Relaxed point defects in BaPdAuBi2 (P21/m)

Each is one defect in a periodic cell, named by the atoms that it adds and removes. Nearby atoms may have rearranged, and its site needn't be the most stable one. Unless it was free, the lattice is the bulk crystal's, which may come from another functional.

One Pd vacancy (Au12Ba12Bi24Pd11), relaxed in r2SCAN+rVV10:
59
Lattice="-9.8986 0 -0.0394 0.3116 0 -11.4238 0.6231 -14.4926 -22.8476" pbc="T T T"
Ba -2.965 -13.285 -31.652
Ba -7.88 -13.285 -31.591
Bi -5.434 -13.285 -28.567
Bi -0.52 -13.285 -28.569
Bi -7.868 -10.882 -28.602
Bi -2.936 -10.897 -28.587
Au -7.994 -13.285 -26.93
Au -2.993 -13.285 -26.833
Ba -5.411 -10.868 -25.561
Ba -0.492 -10.898 -25.55
Bi -7.764 -13.285 -24.157
Bi -7.748 -8.453 -24.12
Bi -2.807 -8.423 -24.135
Bi -2.908 -13.285 -24.036
Pd -0.297 -13.285 -22.875
Pd -8.324 -10.89 -22.909
Pd -3.37 -10.821 -22.881
Pd -5.207 -8.466 -22.798
Pd -0.27 -8.477 -22.813
Bi -5.792 -10.902 -21.645
Bi -0.853 -10.886 -21.595
Ba -8.173 -8.461 -20.166
Ba -3.24 -8.46 -20.137
Au -5.687 -10.863 -18.856
Au -0.724 -10.865 -18.798
Au -5.656 -6.039 -18.808
Au -0.713 -6.039 -18.814
Bi -8.173 -6.039 -17.173
Bi -3.221 -6.039 -17.155
Bi -5.75 -8.468 -17.147
Bi -0.792 -8.457 -17.13
Bi -0.792 -3.621 -17.13
Au -8.257 -8.47 -15.496
Au -3.302 -8.468 -15.504
Au -8.257 -3.607 -15.496
Au -3.302 -3.609 -15.504
Ba -5.729 -6.039 -14.178
Ba -0.751 -6.039 -14.151
Bi -3.118 -3.655 -12.711
Bi -8.06 -3.624 -12.696
Pd -8.701 -6.039 -11.495
Pd -3.766 -6.039 -11.489
Pd -3.681 -1.256 -11.457
Pd -8.636 -1.188 -11.486
Pd -5.518 -3.611 -11.374
Pd -0.582 -3.6 -11.389
Bi -6.16 -6.039 -10.186
Bi -1.216 -6.039 -10.187
Bi -6.103 -1.175 -10.221
Bi -1.165 -1.191 -10.171
Ba -8.485 -3.617 -8.742
Ba -3.552 -3.617 -8.713
Au -5.998 -1.214 -7.432
Au -1.036 -1.212 -7.374
Bi -8.491 -1.195 -5.754
Bi -6.062 -3.609 -5.723
Bi -3.559 -1.18 -5.74
Ba -6.034 -1.209 -2.713
Ba -1.115 -1.179 -2.702

One Ba vacancy (Au12Ba11Bi24Pd12), relaxed in r2SCAN+rVV10:
59
Lattice="-9.8986 0 -0.0394 0.3116 0 -11.4238 0.6231 -14.4926 -22.8476" pbc="T T T"
Ba -2.923 -13.285 -31.564
Bi -5.431 -13.285 -28.605
Bi -0.443 -13.285 -28.603
Bi -2.909 -10.878 -28.558
Au -7.923 -13.285 -26.902
Au -2.969 -13.285 -26.925
Ba -5.43 -10.886 -25.59
Ba -0.437 -10.884 -25.579
Bi -7.766 -8.441 -24.161
Bi -7.743 -13.285 -24.09
Bi -2.767 -13.285 -24.116
Bi -2.823 -8.469 -24.089
Pd -8.378 -10.839 -22.96
Pd -5.173 -13.285 -22.865
Pd -3.428 -10.88 -22.882
Pd -0.251 -13.285 -22.797
Pd -5.248 -8.494 -22.815
Pd -0.282 -8.472 -22.807
Bi -5.875 -10.94 -21.609
Bi -0.86 -10.899 -21.594
Ba -8.183 -8.476 -20.174
Ba -3.242 -8.458 -20.163
Au -5.586 -10.811 -18.833
Au -0.794 -10.803 -18.803
Au -5.68 -6.039 -18.832
Au -0.689 -6.039 -18.811
Bi -8.169 -10.935 -17.315
Bi -8.169 -6.039 -17.151
Bi -3.226 -6.039 -17.176
Bi -5.749 -8.445 -17.129
Bi -0.786 -8.438 -17.11
Bi -5.749 -3.632 -17.129
Bi -0.786 -3.639 -17.11
Au -8.243 -8.575 -15.546
Au -3.301 -8.45 -15.469
Au -3.301 -3.627 -15.469
Au -8.243 -3.503 -15.546
Ba -5.72 -6.039 -14.154
Ba -0.792 -6.039 -14.136
Bi -8.078 -3.637 -12.737
Bi -3.135 -3.608 -12.665
Pd -8.706 -6.039 -11.522
Pd -3.758 -6.039 -11.479
Pd -8.69 -1.238 -11.536
Pd -3.739 -1.197 -11.459
Pd -5.559 -3.584 -11.391
Pd -0.594 -3.605 -11.384
Bi -6.172 -6.039 -10.204
Bi -1.207 -6.039 -10.179
Bi -1.172 -1.179 -10.17
Bi -6.186 -1.138 -10.185
Ba -8.494 -3.601 -8.751
Ba -3.553 -3.619 -8.739
Au -5.898 -1.266 -7.409
Au -1.105 -1.274 -7.379
Bi -8.481 -1.142 -5.891
Bi -3.532 -1.199 -5.71
Ba -6.053 -1.191 -2.742
Ba -1.06 -1.193 -2.732

One Au vacancy (Au11Ba12Bi24Pd12), relaxed in r2SCAN+rVV10:
59
Lattice="-9.8986 0 -0.0394 0.3116 0 -11.4238 0.6231 -14.4926 -22.8476" pbc="T T T"
Ba -7.875 -13.285 -31.617
Ba -2.925 -13.285 -31.54
Bi -2.913 -10.908 -28.608
Bi -5.519 -13.285 -28.523
Bi -0.374 -13.285 -28.473
Bi -7.876 -10.989 -28.533
Au -2.998 -13.285 -26.908
Ba -5.384 -10.842 -25.58
Ba -0.506 -10.844 -25.566
Bi -7.76 -13.285 -24.256
Bi -2.828 -13.285 -24.105
Bi -7.76 -8.459 -24.126
Bi -2.805 -8.446 -24.128
Pd -8.361 -10.917 -22.962
Pd -5.282 -13.285 -22.867
Pd -0.247 -13.285 -22.879
Pd -3.419 -10.863 -22.884
Pd -0.267 -8.464 -22.795
Pd -5.214 -8.449 -22.823
Bi -5.844 -10.872 -21.641
Bi -0.876 -10.888 -21.612
Ba -8.196 -8.482 -20.136
Ba -3.235 -8.458 -20.137
Au -5.679 -10.899 -18.838
Au -0.713 -10.897 -18.814
Au -5.671 -6.039 -18.806
Au -0.714 -6.039 -18.779
Bi -5.763 -8.489 -17.16
Bi -8.17 -6.039 -17.167
Bi -3.228 -6.039 -17.152
Bi -0.78 -8.483 -17.131
Au -8.25 -8.479 -15.506
Au -3.308 -8.481 -15.518
Au -8.25 -3.598 -15.506
Au -3.308 -3.597 -15.518
Ba -5.732 -6.039 -14.17
Ba -0.765 -6.039 -14.146
Bi -8.072 -3.618 -12.702
Bi -3.117 -3.631 -12.704
Pd -8.701 -6.039 -11.5
Pd -3.746 -6.039 -11.482
Pd -8.673 -1.16 -11.538
Pd -3.73 -1.214 -11.46
Pd -5.525 -3.628 -11.4
Pd -0.578 -3.613 -11.371
Bi -6.162 -6.039 -10.183
Bi -1.207 -6.039 -10.159
Bi -6.155 -1.206 -10.217
Bi -1.188 -1.189 -10.188
Ba -8.507 -3.595 -8.712
Ba -3.547 -3.62 -8.714
Au -5.99 -1.178 -7.414
Au -1.024 -1.181 -7.39
Bi -3.536 -1.169 -5.76
Bi -6.075 -3.588 -5.736
Bi -1.092 -3.594 -5.707
Bi -8.499 -1.088 -5.686
Ba -6.007 -1.235 -2.732
Ba -1.129 -1.234 -2.718

One Bi vacancy (Au12Ba12Bi23Pd12), relaxed in r2SCAN+rVV10:
59
Lattice="-9.8986 0 -0.0394 0.3116 0 -11.4238 0.6231 -14.4926 -22.8476" pbc="T T T"
Ba -7.885 -13.269 -31.598
Ba -2.896 -13.264 -31.564
Au -5.434 -13.484 -28.613
Bi -7.761 -11.015 -28.588
Bi -2.959 -10.964 -28.578
Bi -0.488 -13.377 -28.535
Au -7.91 -13.345 -26.895
Au -3.026 -13.31 -26.9
Ba -5.394 -10.922 -25.625
Ba -0.462 -10.88 -25.591
Bi -7.757 -8.466 -24.17
Bi -7.747 -13.28 -24.093
Bi -2.819 -13.302 -24.096
Bi -2.814 -8.461 -24.144
Pd -8.383 -10.858 -22.921
Pd -3.438 -10.882 -22.913
Pd -5.231 -13.339 -22.794
Pd -0.279 -13.294 -22.831
Pd -5.219 -8.48 -22.835
Pd -0.273 -8.454 -22.809
Bi -5.835 -10.895 -21.604
Bi -0.886 -10.875 -21.574
Ba -8.181 -8.474 -20.155
Ba -3.236 -8.472 -20.137
Au -5.653 -11.069 -18.782
Au -5.655 -6.085 -18.84
Au -0.694 -6.012 -18.753
Au -0.68 -10.942 -18.74
Bi -5.74 -8.502 -17.181
Bi -8.152 -6.01 -17.165
Bi -3.215 -6.01 -17.162
Bi -0.787 -8.495 -17.147
Au -8.238 -8.506 -15.568
Au -8.237 -3.491 -15.566
Au -3.293 -3.491 -15.553
Au -3.301 -8.483 -15.54
Ba -5.717 -6.032 -14.221
Ba -0.776 -6.032 -14.184
Bi -8.071 -3.625 -12.733
Bi -3.141 -3.606 -12.724
Pd -8.695 -6.048 -11.535
Pd -3.736 -6.029 -11.52
Pd -8.636 -1.219 -11.485
Pd -5.544 -3.599 -11.398
Pd -0.593 -3.632 -11.425
Pd -3.753 -1.219 -11.42
Bi -6.142 -6.05 -10.222
Bi -1.199 -6.042 -10.164
Bi -1.182 -1.217 -10.182
Bi -6.154 -1.237 -10.119
Ba -8.519 -3.662 -8.749
Ba -3.51 -3.646 -8.717
Au -0.971 -1.218 -7.361
Bi -8.161 -1.072 -5.871
Bi -3.891 -1.058 -5.869
Bi -6.044 -3.576 -5.801
Bi -1.101 -3.531 -5.698
Ba -1.094 -1.211 -2.771
Ba -6.035 -1.19 -2.729
